Relaxed structures from a DFT study of Ni on Si's site at the Si core of the basal 30° Shockley partial in SiC (P63mc)

They can include metastable forms and reference structures, such as a clean host or a free molecule. Learned potentials proposed many of the starting structures, and made any amorphous part.

The defect in the perfect supercell (C448NiSi447, charge -1, net moment 3 μB), relaxed in r2SCAN:
896
Lattice="18.6574 -20.1532 -1.5388 18.6574 20.1532 1.5388 0 0 12.3107" pbc="T T T"
Ni 18.657 -20.141 -1.539
Si 17.773 -17.635 -0.008
C 17.763 -15.727 0.009
Si 15.993 -15.115 0.002
Si 21.323 -15.115 -0.001
C 15.99 -13.223 0
C 21.324 -13.223 0.002
Si 14.215 -12.596 0
Si 19.545 -12.598 -0.001
Si 24.875 -12.597 0
C 14.214 -10.7 0
C 19.546 -10.7 0
C 24.877 -10.701 0
Si 10.661 -10.078 0
Si 15.992 -10.079 0
Si 21.323 -10.079 0
Si 26.653 -10.078 0
C 10.661 -8.189 0
C 15.992 -8.189 0
C 21.323 -8.188 0
C 26.653 -8.189 0
Si 7.107 -7.558 0
Si 12.438 -7.558 0
Si 17.769 -7.559 0
Si 23.1 -7.558 0
Si 28.431 -7.558 0
C 7.109 -5.664 0
C 12.438 -5.663 0
C 17.769 -5.663 0
C 23.1 -5.663 0
C 28.43 -5.664 0
Si 5.33 -5.039 0
Si 10.661 -5.04 0
Si 15.992 -5.04 0
Si 21.323 -5.04 0
Si 26.654 -5.04 0
Si 31.986 -5.037 0
C 5.333 -3.152 0
C 10.662 -3.151 0
C 15.992 -3.151 0
C 21.323 -3.151 0
C 26.653 -3.151 0
C 31.984 -3.151 0
Si 3.55 -2.52 0
Si 8.884 -2.52 0
Si 14.215 -2.52 0
Si 19.546 -2.52 0
Si 24.877 -2.52 0
Si 30.21 -2.519 0
C 35.449 -0.657 0
C 3.558 -0.627 0
C 8.887 -0.625 0
C 14.216 -0.625 0
C 19.546 -0.625 0
C 24.875 -0.625 0
C 30.204 -0.625 0
Si 5.326 -0.003 0
Si 10.661 -0.002 0
Si 15.992 -0.002 0
Si 21.323 -0.002 0
Si 26.654 -0.002 0
Si 31.988 -0.004 0
C 18.656 -18.263 1.54
Si 20.431 -17.638 1.534
C 15.101 -15.739 1.54
C 20.433 -15.738 1.538
Si 18.655 -15.115 1.539
C 13.326 -13.227 1.539
C 18.658 -13.223 1.54
C 23.989 -13.227 1.539
Si 16.881 -12.597 1.538
Si 22.211 -12.596 1.539
C 11.549 -10.701 1.539
C 16.88 -10.7 1.539
C 22.212 -10.7 1.539
Si 13.327 -10.078 1.539
Si 18.658 -10.079 1.539
Si 23.988 -10.078 1.539
C 7.996 -8.19 1.539
C 13.326 -8.189 1.539
C 18.657 -8.188 1.539
C 23.988 -8.189 1.539
C 29.319 -8.19 1.539
Si 9.772 -7.558 1.539
Si 15.103 -7.559 1.539
Si 20.434 -7.559 1.539
Si 25.765 -7.558 1.539
C 9.773 -5.664 1.539
C 15.104 -5.663 1.539
C 20.434 -5.663 1.539
C 25.765 -5.663 1.539
C 31.095 -5.664 1.539
Si 7.995 -5.039 1.539
Si 13.326 -5.04 1.539
Si 18.657 -5.04 1.539
Si 23.988 -5.04 1.539
Si 29.32 -5.039 1.539
C 7.998 -3.151 1.539
C 13.327 -3.151 1.539
C 18.657 -3.151 1.539
C 23.988 -3.151 1.539
C 29.318 -3.151 1.539
Si 6.218 -2.519 1.539
Si 11.55 -2.52 1.539
Si 16.881 -2.52 1.539
Si 22.212 -2.52 1.539
Si 27.543 -2.52 1.539
Si 32.876 -2.516 1.54
C 6.223 -0.625 1.539
C 11.551 -0.625 1.539
C 16.881 -0.625 1.539
C 22.211 -0.625 1.539
C 27.54 -0.625 1.539
C 32.86 -0.624 1.548
Si 2.656 -0.005 1.538
Si 7.995 -0.002 1.539
Si 13.327 -0.002 1.539
Si 18.657 -0.002 1.539
Si 23.988 -0.002 1.539
Si 29.319 -0.002 1.539
Si 34.654 -0.005 1.531
C 2.667 1.889 1.539
C 7.997 1.887 1.539
C 13.328 1.887 1.539
C 18.658 1.887 1.539
C 23.987 1.887 1.539
C 29.318 1.887 1.539
C 34.647 1.889 1.54
Si 4.437 2.516 1.539
Si 9.772 2.518 1.539
Si 15.104 2.518 1.539
Si 20.434 2.518 1.539
Si 25.765 2.518 1.539
Si 31.098 2.517 1.538
C 4.444 4.414 1.54
C 9.774 4.413 1.539
C 15.104 4.412 1.539
C 20.434 4.412 1.539
C 25.764 4.413 1.539
C 31.095 4.413 1.539
Si 7.995 5.036 1.539
Si 13.326 5.036 1.539
Si 18.657 5.037 1.539
Si 23.988 5.037 1.539
Si 29.32 5.036 1.539
C 7.996 6.926 1.539
C 13.327 6.925 1.539
C 18.657 6.924 1.539
C 23.988 6.925 1.539
C 29.318 6.926 1.539
Si 11.549 7.556 1.539
Si 16.88 7.557 1.539
Si 22.211 7.557 1.539
Si 27.542 7.556 1.539
C 16.88 9.45 1.539
C 22.211 9.45 1.539
C 11.55 9.451 1.539
C 27.541 9.451 1.539
Si 13.327 10.075 1.539
Si 18.657 10.076 1.539
Si 23.988 10.075 1.539
C 13.326 11.962 1.539
C 18.657 11.961 1.539
C 23.988 11.962 1.539
Si 15.104 12.596 1.539
Si 20.434 12.596 1.539
C 15.103 14.487 1.539
C 20.434 14.486 1.539
Si 18.657 15.12 1.539
C 18.657 17.002 1.539
Si 16.876 17.644 1.539
C 0.932 -0.657 1.613
Si 17.771 -17.637 3.074
C 17.768 -15.738 3.079
Si 15.992 -15.118 3.077
Si 21.32 -15.119 3.076
C 15.992 -13.226 3.078
C 21.323 -13.227 3.078
Si 14.216 -12.597 3.077
Si 19.546 -12.596 3.078
Si 24.876 -12.597 3.078
C 14.215 -10.701 3.078
C 19.546 -10.7 3.078
C 24.877 -10.702 3.078
Si 10.661 -10.078 3.078
Si 15.992 -10.079 3.078
Si 21.323 -10.078 3.078
Si 26.653 -10.078 3.078
C 10.661 -8.189 3.078
C 15.992 -8.188 3.078
C 21.323 -8.188 3.078
C 26.653 -8.189 3.078
Si 7.107 -7.558 3.078
Si 12.438 -7.558 3.078
Si 17.769 -7.558 3.078
Si 23.1 -7.558 3.078
Si 28.431 -7.558 3.078
C 7.108 -5.664 3.078
C 12.438 -5.663 3.078
C 17.769 -5.663 3.078
C 23.1 -5.663 3.078
C 28.43 -5.664 3.078
Si 5.33 -5.038 3.077
Si 10.661 -5.04 3.078
Si 15.992 -5.04 3.078
Si 21.323 -5.04 3.077
Si 26.654 -5.04 3.078
Si 31.985 -5.039 3.078
C 5.332 -3.152 3.078
C 10.662 -3.151 3.078
C 15.992 -3.151 3.078
C 21.323 -3.151 3.077
C 26.653 -3.151 3.078
C 31.982 -3.152 3.078
Si 3.552 -2.516 3.074
Si 8.884 -2.52 3.078
Si 14.215 -2.52 3.078
Si 19.546 -2.52 3.078
Si 24.877 -2.52 3.078
Si 30.208 -2.519 3.078
C 3.568 -0.624 3.082
C 8.887 -0.625 3.078
C 14.216 -0.625 3.078
C 19.546 -0.625 3.078
C 24.875 -0.625 3.078
C 30.201 -0.625 3.081
C 35.535 -0.627 3.079
Si 0.004 -0.004 3.068
Si 5.333 -0.002 3.08
Si 10.661 -0.002 3.078
Si 15.992 -0.002 3.078
Si 21.323 -0.002 3.078
Si 26.653 -0.002 3.078
Si 31.981 -0.002 3.08
C 5.333 1.888 3.078
C 10.663 1.887 3.078
C 15.992 1.887 3.078
C 21.322 1.887 3.077
C 26.652 1.887 3.078
C 31.981 1.888 3.079
Si 7.106 2.518 3.078
Si 12.438 2.518 3.078
Si 17.769 2.518 3.078
Si 23.1 2.518 3.078
Si 28.431 2.518 3.078
Si 33.763 2.516 3.075
C 7.109 4.413 3.078
C 12.439 4.413 3.078
C 17.769 4.412 3.078
C 23.099 4.412 3.078
C 28.429 4.413 3.078
Si 5.33 5.035 3.077
Si 10.661 5.036 3.078
Si 15.992 5.037 3.078
Si 21.323 5.037 3.077
Si 26.654 5.036 3.078
Si 31.985 5.035 3.078
C 10.662 6.925 3.078
C 15.992 6.924 3.078
C 21.323 6.925 3.078
C 26.653 6.925 3.078
Si 8.884 7.556 3.078
Si 14.215 7.556 3.078
Si 19.546 7.557 3.078
Si 24.877 7.556 3.078
Si 30.208 7.556 3.078
C 14.215 9.45 3.078
C 19.546 9.45 3.078
C 8.885 9.451 3.078
C 24.876 9.45 3.078
Si 10.661 10.075 3.078
Si 15.992 10.075 3.078
Si 21.322 10.076 3.078
Si 26.653 10.075 3.078
C 15.992 11.961 3.078
C 21.323 11.962 3.078
Si 12.439 12.596 3.078
Si 17.769 12.596 3.077
Si 23.1 12.595 3.078
C 17.768 14.486 3.078
C 23.102 14.486 3.078
Si 15.992 15.114 3.079
Si 21.323 15.115 3.076
C 15.99 16.993 3.082
C 21.327 16.994 3.077
Si 19.547 17.644 3.081
C 18.655 -18.264 4.616
Si 20.432 -17.638 4.616
C 15.102 -15.739 4.617
C 20.434 -15.74 4.616
Si 18.656 -15.118 4.616
C 13.326 -13.227 4.617
C 18.658 -13.226 4.616
C 23.989 -13.227 4.616
Si 16.881 -12.598 4.617
Si 22.21 -12.598 4.616
C 11.549 -10.702 4.617
C 16.881 -10.701 4.617
C 22.212 -10.701 4.616
Si 13.327 -10.079 4.617
Si 18.658 -10.078 4.617
Si 23.988 -10.079 4.616
C 7.996 -8.19 4.617
C 13.327 -8.189 4.617
C 18.657 -8.188 4.617
C 23.988 -8.189 4.616
C 29.318 -8.19 4.617
Si 9.772 -7.558 4.617
Si 15.104 -7.559 4.617
Si 20.434 -7.558 4.617
Si 25.765 -7.559 4.616
C 9.773 -5.664 4.617
C 15.104 -5.663 4.617
C 20.434 -5.663 4.616
C 25.765 -5.664 4.616
C 31.094 -5.665 4.617
Si 7.995 -5.039 4.616
Si 13.327 -5.04 4.617
Si 18.657 -5.04 4.617
Si 23.988 -5.04 4.616
Si 29.319 -5.039 4.617
C 7.997 -3.151 4.617
C 13.328 -3.151 4.617
C 18.657 -3.151 4.617
C 23.988 -3.151 4.616
C 29.317 -3.152 4.617
Si 6.218 -2.519 4.616
Si 11.55 -2.52 4.617
Si 16.881 -2.52 4.617
Si 22.211 -2.52 4.616
Si 27.542 -2.52 4.617
Si 32.873 -2.519 4.616
C 0.885 -0.623 4.625
C 6.226 -0.625 4.618
C 11.552 -0.625 4.616
C 16.881 -0.625 4.617
C 22.21 -0.625 4.616
C 27.538 -0.625 4.617
C 32.869 -0.625 4.618
Si 2.663 -0.004 4.614
Si 7.998 -0.002 4.617
Si 13.327 -0.002 4.616
Si 18.657 -0.002 4.617
Si 23.988 -0.002 4.616
Si 29.317 -0.002 4.617
Si 34.651 -0.003 4.614
C 2.665 1.887 4.616
C 7.998 1.887 4.617
C 13.328 1.887 4.617
C 18.658 1.887 4.616
C 23.987 1.887 4.616
C 29.317 1.888 4.617
C 34.648 1.888 4.616
Si 4.439 2.516 4.615
Si 9.773 2.518 4.617
Si 15.104 2.518 4.616
Si 20.434 2.518 4.616
Si 25.765 2.518 4.616
Si 31.096 2.518 4.616
C 4.442 4.413 4.616
C 9.774 4.413 4.617
C 15.104 4.412 4.617
C 20.434 4.412 4.616
C 25.764 4.413 4.616
C 31.094 4.414 4.617
Si 7.995 5.036 4.617
Si 13.327 5.037 4.617
Si 18.657 5.037 4.616
Si 23.988 5.037 4.616
Si 29.319 5.036 4.617
C 7.997 6.926 4.617
C 13.327 6.925 4.617
C 18.657 6.924 4.616
C 23.988 6.925 4.616
C 29.318 6.926 4.617
Si 11.55 7.556 4.617
Si 16.88 7.557 4.617
Si 22.211 7.557 4.616
Si 27.542 7.556 4.617
C 16.88 9.45 4.617
C 11.55 9.45 4.617
C 22.211 9.45 4.617
C 27.541 9.451 4.617
Si 13.327 10.075 4.616
Si 18.657 10.076 4.616
Si 23.988 10.075 4.617
C 13.326 11.962 4.617
C 18.657 11.961 4.617
C 23.988 11.963 4.617
Si 15.104 12.595 4.617
Si 20.434 12.596 4.616
C 15.102 14.486 4.618
C 20.434 14.487 4.616
Si 18.655 15.114 4.617
C 18.654 16.993 4.619
Si 16.881 17.634 4.614
Si 17.771 -17.637 6.158
C 17.768 -15.738 6.154
Si 15.992 -15.118 6.156
Si 21.32 -15.119 6.157
C 15.992 -13.226 6.155
C 21.323 -13.227 6.155
Si 14.216 -12.597 6.156
Si 19.546 -12.596 6.155
Si 24.876 -12.597 6.155
C 14.215 -10.701 6.155
C 19.546 -10.7 6.155
C 24.877 -10.702 6.155
Si 10.661 -10.078 6.155
Si 15.992 -10.079 6.155
Si 21.323 -10.078 6.155
Si 26.653 -10.079 6.155
C 10.661 -8.189 6.155
C 15.992 -8.189 6.155
C 21.323 -8.188 6.155
C 26.653 -8.19 6.155
Si 7.107 -7.557 6.155
Si 12.438 -7.558 6.155
Si 17.769 -7.559 6.155
Si 23.1 -7.558 6.155
Si 28.43 -7.558 6.155
C 7.108 -5.664 6.155
C 12.439 -5.663 6.155
C 17.769 -5.663 6.155
C 23.1 -5.663 6.155
C 28.429 -5.664 6.155
Si 5.329 -5.038 6.155
Si 10.661 -5.04 6.155
Si 15.992 -5.04 6.155
Si 21.323 -5.04 6.155
Si 26.654 -5.04 6.155
Si 31.984 -5.039 6.155
C 5.331 -3.151 6.155
C 10.663 -3.151 6.155
C 15.993 -3.151 6.155
C 21.323 -3.151 6.155
C 26.652 -3.151 6.155
C 31.982 -3.152 6.155
Si 3.551 -2.518 6.155
Si 8.885 -2.52 6.155
Si 14.215 -2.52 6.155
Si 19.546 -2.52 6.155
Si 24.877 -2.52 6.155
Si 30.208 -2.52 6.155
C 3.556 -0.624 6.155
C 8.889 -0.625 6.155
C 14.216 -0.625 6.155
C 19.546 -0.625 6.155
C 24.874 -0.625 6.155
C 30.204 -0.625 6.155
C 35.535 -0.625 6.155
Si 0 -0.001 6.155
Si 5.33 -0.003 6.155
Si 10.663 -0.002 6.155
Si 15.992 -0.002 6.155
Si 21.323 -0.002 6.155
Si 26.652 -0.002 6.155
Si 31.985 -0.002 6.155
C 5.332 1.887 6.155
C 10.663 1.887 6.155
C 15.993 1.887 6.155
C 21.322 1.887 6.155
C 26.652 1.887 6.155
C 31.982 1.888 6.155
Si 7.106 2.517 6.155
Si 12.438 2.518 6.155
Si 17.769 2.518 6.155
Si 23.1 2.518 6.155
Si 28.43 2.518 6.155
Si 33.763 2.516 6.155
C 7.108 4.413 6.155
C 12.439 4.413 6.155
C 17.769 4.412 6.155
C 23.099 4.412 6.155
C 28.429 4.413 6.155
Si 5.329 5.035 6.155
Si 10.661 5.036 6.155
Si 15.992 5.037 6.155
Si 21.323 5.037 6.155
Si 26.654 5.037 6.155
Si 31.985 5.036 6.155
C 10.662 6.925 6.155
C 15.992 6.924 6.155
C 21.323 6.925 6.155
C 26.653 6.925 6.155
Si 8.884 7.556 6.155
Si 14.215 7.556 6.155
Si 19.546 7.557 6.155
Si 24.877 7.557 6.155
Si 30.208 7.556 6.155
C 14.215 9.45 6.155
C 19.546 9.45 6.155
C 8.885 9.451 6.155
C 24.876 9.451 6.155
Si 10.661 10.075 6.155
Si 15.992 10.075 6.155
Si 21.323 10.076 6.155
Si 26.653 10.075 6.155
C 15.992 11.961 6.156
C 21.323 11.963 6.155
Si 12.438 12.595 6.155
Si 17.769 12.595 6.156
Si 23.099 12.596 6.155
C 17.767 14.485 6.156
C 23.099 14.489 6.155
Si 15.992 15.114 6.155
Si 21.32 15.117 6.154
C 15.99 17 6.156
C 21.322 17.003 6.154
Si 19.542 17.637 6.153
C 18.656 -18.263 7.693
Si 20.431 -17.638 7.699
C 15.101 -15.739 7.693
C 20.434 -15.738 7.695
Si 18.655 -15.115 7.694
C 13.326 -13.227 7.694
C 18.658 -13.223 7.692
C 23.989 -13.227 7.694
Si 16.881 -12.597 7.695
Si 22.211 -12.596 7.694
C 11.549 -10.701 7.694
C 16.88 -10.7 7.694
C 22.212 -10.7 7.693
Si 13.327 -10.078 7.694
Si 18.658 -10.079 7.694
Si 23.988 -10.078 7.694
C 7.996 -8.19 7.694
C 13.327 -8.189 7.694
C 18.657 -8.188 7.694
C 23.988 -8.189 7.694
C 29.318 -8.19 7.694
Si 9.772 -7.558 7.694
Si 15.104 -7.559 7.694
Si 20.434 -7.559 7.694
Si 25.765 -7.558 7.694
C 9.773 -5.664 7.694
C 15.104 -5.663 7.694
C 20.434 -5.663 7.694
C 25.765 -5.663 7.694
C 31.094 -5.665 7.694
Si 7.995 -5.039 7.694
Si 13.327 -5.04 7.694
Si 18.657 -5.04 7.694
Si 23.988 -5.04 7.694
Si 29.319 -5.039 7.694
C 7.997 -3.151 7.694
C 13.328 -3.151 7.694
C 18.657 -3.151 7.694
C 23.988 -3.151 7.694
C 29.317 -3.152 7.694
Si 6.218 -2.519 7.694
Si 11.55 -2.52 7.694
Si 16.881 -2.52 7.694
Si 22.211 -2.52 7.694
Si 27.542 -2.52 7.694
Si 32.873 -2.519 7.694
C 0.885 -0.623 7.685
C 6.226 -0.625 7.692
C 11.552 -0.625 7.694
C 16.881 -0.625 7.694
C 22.21 -0.625 7.694
C 27.538 -0.625 7.693
C 32.869 -0.625 7.693
Si 2.663 -0.004 7.697
Si 7.998 -0.002 7.693
Si 13.327 -0.002 7.694
Si 18.657 -0.002 7.694
Si 23.988 -0.002 7.694
Si 29.317 -0.002 7.693
Si 34.651 -0.003 7.697
C 2.665 1.887 7.695
C 7.998 1.887 7.694
C 13.328 1.887 7.694
C 18.658 1.887 7.694
C 23.987 1.887 7.694
C 29.317 1.888 7.694
C 34.648 1.888 7.694
Si 4.439 2.516 7.695
Si 9.773 2.518 7.694
Si 15.104 2.518 7.694
Si 20.434 2.518 7.694
Si 25.765 2.518 7.694
Si 31.096 2.518 7.694
C 4.442 4.413 7.694
C 9.774 4.413 7.694
C 15.104 4.412 7.694
C 20.434 4.412 7.694
C 25.764 4.413 7.694
C 31.094 4.414 7.694
Si 7.995 5.036 7.694
Si 13.327 5.036 7.694
Si 18.658 5.037 7.694
Si 23.988 5.037 7.694
Si 29.319 5.036 7.694
C 7.997 6.926 7.694
C 13.327 6.925 7.694
C 18.657 6.924 7.694
C 23.988 6.925 7.694
C 29.318 6.926 7.694
Si 11.55 7.556 7.694
Si 16.881 7.556 7.694
Si 22.211 7.557 7.694
Si 27.542 7.556 7.694
C 16.881 9.449 7.694
C 11.55 9.451 7.694
C 22.211 9.45 7.694
C 27.541 9.451 7.694
Si 13.327 10.075 7.694
Si 18.658 10.075 7.694
Si 23.988 10.076 7.694
C 13.326 11.962 7.694
C 18.658 11.961 7.694
C 23.988 11.963 7.694
Si 15.104 12.595 7.694
Si 20.434 12.597 7.694
C 15.102 14.488 7.694
C 20.434 14.489 7.694
Si 18.655 15.116 7.694
C 18.656 17 7.694
Si 16.88 17.634 7.694
Si 17.773 -17.635 9.241
C 17.763 -15.727 9.224
Si 15.993 -15.115 9.231
Si 21.323 -15.115 9.234
C 15.99 -13.223 9.233
C 21.324 -13.223 9.231
Si 14.215 -12.596 9.233
Si 19.545 -12.598 9.234
Si 24.875 -12.597 9.233
C 14.214 -10.7 9.233
C 19.546 -10.7 9.233
C 24.877 -10.701 9.233
Si 10.661 -10.078 9.233
Si 15.992 -10.079 9.233
Si 21.323 -10.079 9.233
Si 26.653 -10.078 9.233
C 10.661 -8.189 9.233
C 15.992 -8.189 9.233
C 21.323 -8.188 9.233
C 26.653 -8.189 9.233
Si 7.107 -7.558 9.233
Si 12.438 -7.558 9.233
Si 17.769 -7.559 9.233
Si 23.1 -7.559 9.233
Si 28.431 -7.558 9.233
C 7.108 -5.664 9.233
C 12.438 -5.663 9.233
C 17.769 -5.663 9.233
C 23.1 -5.663 9.233
C 28.43 -5.664 9.233
Si 5.33 -5.038 9.233
Si 10.661 -5.04 9.233
Si 15.992 -5.04 9.233
Si 21.323 -5.04 9.233
Si 26.654 -5.04 9.233
Si 31.985 -5.039 9.233
C 5.332 -3.152 9.233
C 10.662 -3.151 9.233
C 15.993 -3.151 9.233
C 21.323 -3.151 9.233
C 26.653 -3.151 9.233
C 31.982 -3.152 9.232
Si 3.552 -2.516 9.236
Si 8.884 -2.52 9.233
Si 14.215 -2.52 9.233
Si 19.546 -2.52 9.233
Si 24.877 -2.52 9.233
Si 30.208 -2.519 9.232
C 3.568 -0.624 9.229
C 8.887 -0.625 9.233
C 14.216 -0.625 9.233
C 19.546 -0.626 9.233
C 24.875 -0.625 9.233
C 30.201 -0.625 9.23
C 35.535 -0.627 9.231
Si 0.004 -0.004 9.243
Si 5.333 -0.002 9.231
Si 10.661 -0.002 9.233
Si 15.992 -0.002 9.233
Si 21.323 -0.002 9.233
Si 26.653 -0.002 9.233
Si 31.981 -0.002 9.231
C 5.334 1.888 9.233
C 10.663 1.887 9.233
C 15.993 1.887 9.233
C 21.322 1.887 9.233
C 26.652 1.887 9.233
C 31.981 1.888 9.231
Si 7.106 2.518 9.233
Si 12.438 2.518 9.233
Si 17.769 2.518 9.233
Si 23.1 2.518 9.233
Si 28.431 2.518 9.233
Si 33.763 2.516 9.236
C 7.109 4.413 9.233
C 12.439 4.413 9.233
C 17.769 4.412 9.233
C 23.099 4.412 9.233
C 28.429 4.413 9.233
Si 5.33 5.035 9.233
Si 10.661 5.036 9.233
Si 15.992 5.037 9.233
Si 21.323 5.037 9.233
Si 26.654 5.036 9.233
Si 31.985 5.035 9.233
C 10.662 6.925 9.233
C 15.992 6.924 9.233
C 21.323 6.925 9.233
C 26.653 6.925 9.233
Si 8.884 7.556 9.233
Si 14.215 7.556 9.233
Si 19.546 7.557 9.233
Si 24.877 7.557 9.233
Si 30.208 7.556 9.233
C 14.215 9.45 9.233
C 19.546 9.45 9.233
C 8.884 9.451 9.233
C 24.876 9.451 9.233
Si 10.661 10.075 9.233
Si 15.992 10.075 9.233
Si 21.323 10.076 9.233
Si 26.653 10.075 9.233
C 15.992 11.961 9.233
C 21.323 11.963 9.233
Si 12.438 12.595 9.233
Si 17.769 12.595 9.233
Si 23.099 12.596 9.233
C 17.767 14.485 9.232
C 23.099 14.489 9.233
Si 15.992 15.114 9.233
Si 21.32 15.117 9.234
C 15.99 17 9.232
C 21.322 17.003 9.234
Si 19.542 17.637 9.235
C 0.932 -0.657 10.698
C 18.657 -18.169 10.772
Si 20.425 -17.636 10.772
C 15.104 -15.738 10.772
C 20.444 -15.727 10.772
Si 18.657 -15.125 10.772
C 13.326 -13.227 10.772
C 18.657 -13.227 10.772
C 23.988 -13.227 10.772
Si 16.881 -12.598 10.772
Si 22.21 -12.597 10.772
C 11.549 -10.701 10.772
C 16.88 -10.7 10.772
C 22.212 -10.7 10.772
Si 13.326 -10.078 10.772
Si 18.657 -10.079 10.772
Si 23.988 -10.079 10.772
C 7.996 -8.19 10.772
C 13.326 -8.189 10.772
C 18.657 -8.188 10.772
C 23.988 -8.189 10.772
C 29.319 -8.19 10.772
Si 9.772 -7.558 10.772
Si 15.104 -7.559 10.772
Si 20.434 -7.559 10.772
Si 25.765 -7.558 10.772
C 9.773 -5.664 10.772
C 15.104 -5.663 10.772
C 20.434 -5.663 10.772
C 25.765 -5.664 10.772
C 31.095 -5.664 10.772
Si 7.995 -5.039 10.772
Si 13.326 -5.04 10.772
Si 18.657 -5.04 10.772
Si 23.988 -5.04 10.772
Si 29.32 -5.039 10.772
C 7.998 -3.151 10.772
C 13.327 -3.151 10.772
C 18.657 -3.151 10.772
C 23.988 -3.151 10.772
C 29.318 -3.151 10.772
Si 6.218 -2.519 10.772
Si 11.55 -2.52 10.772
Si 16.881 -2.52 10.772
Si 22.212 -2.52 10.772
Si 27.543 -2.52 10.772
Si 32.876 -2.516 10.771
C 6.223 -0.625 10.772
C 11.551 -0.625 10.772
C 16.881 -0.625 10.772
C 22.211 -0.625 10.772
C 27.54 -0.625 10.772
C 32.86 -0.624 10.763
Si 2.656 -0.005 10.772
Si 7.995 -0.002 10.772
Si 13.327 -0.002 10.772
Si 18.657 -0.002 10.772
Si 23.988 -0.002 10.772
Si 29.319 -0.002 10.772
Si 34.654 -0.005 10.78
C 2.667 1.889 10.772
C 7.997 1.887 10.772
C 13.328 1.887 10.772
C 18.658 1.887 10.772
C 23.987 1.887 10.772
C 29.318 1.887 10.772
C 34.647 1.89 10.77
Si 4.437 2.516 10.772
Si 9.772 2.518 10.772
Si 15.104 2.518 10.772
Si 20.434 2.518 10.772
Si 25.765 2.518 10.772
Si 31.098 2.517 10.772
C 4.445 4.414 10.771
C 9.774 4.413 10.772
C 15.104 4.412 10.772
C 20.434 4.412 10.772
C 25.764 4.413 10.772
C 31.095 4.413 10.772
Si 7.995 5.036 10.772
Si 13.326 5.036 10.772
Si 18.658 5.037 10.772
Si 23.988 5.037 10.772
Si 29.32 5.036 10.772
C 7.996 6.926 10.772
C 13.327 6.925 10.772
C 18.657 6.924 10.772
C 23.988 6.925 10.772
C 29.318 6.926 10.772
Si 11.549 7.556 10.772
Si 16.88 7.557 10.772
Si 22.211 7.557 10.772
Si 27.542 7.556 10.772
C 16.88 9.45 10.772
C 11.55 9.45 10.772
C 22.211 9.45 10.772
C 27.541 9.451 10.772
Si 13.326 10.075 10.772
Si 18.657 10.076 10.772
Si 23.988 10.075 10.771
C 13.326 11.962 10.772
C 18.657 11.961 10.772
C 23.988 11.963 10.771
Si 15.104 12.595 10.771
Si 20.434 12.596 10.772
C 15.102 14.486 10.771
C 20.434 14.487 10.772
Si 18.655 15.114 10.771
C 18.654 16.993 10.769
Si 16.881 17.634 10.774
C 5.332 1.888 12.311
C 10.662 1.887 12.311
C 15.993 1.887 12.311
C 21.323 1.887 12.311
C 26.653 1.887 12.311
C 31.984 1.888 12.311
Si 7.105 2.517 12.311
Si 12.438 2.518 12.311
Si 17.769 2.518 12.311
Si 23.1 2.518 12.311
Si 28.431 2.517 12.311
Si 33.767 2.515 12.311
C 7.109 4.413 12.311
C 12.439 4.413 12.311
C 17.769 4.412 12.311
C 23.099 4.412 12.311
C 28.43 4.413 12.311
Si 5.329 5.035 12.311
Si 10.661 5.036 12.311
Si 15.992 5.037 12.311
Si 21.323 5.037 12.311
Si 26.654 5.036 12.311
Si 31.987 5.035 12.311
C 10.662 6.925 12.311
C 15.992 6.924 12.311
C 21.323 6.925 12.31
C 26.653 6.925 12.311
Si 8.884 7.556 12.311
Si 14.215 7.556 12.311
Si 19.546 7.557 12.311
Si 24.877 7.556 12.31
Si 30.208 7.556 12.311
C 14.215 9.45 12.311
C 19.546 9.45 12.311
C 8.884 9.451 12.311
C 24.876 9.45 12.31
Si 10.661 10.075 12.311
Si 15.992 10.075 12.311
Si 21.323 10.076 12.31
Si 26.653 10.075 12.311
C 15.992 11.961 12.31
C 21.323 11.962 12.31
Si 12.439 12.596 12.311
Si 17.769 12.596 12.311
Si 23.1 12.595 12.311
C 17.768 14.486 12.311
C 23.102 14.486 12.311
Si 15.992 15.114 12.309
Si 21.323 15.115 12.312
C 15.99 16.993 12.307
C 21.327 16.994 12.311
Si 19.547 17.644 12.307
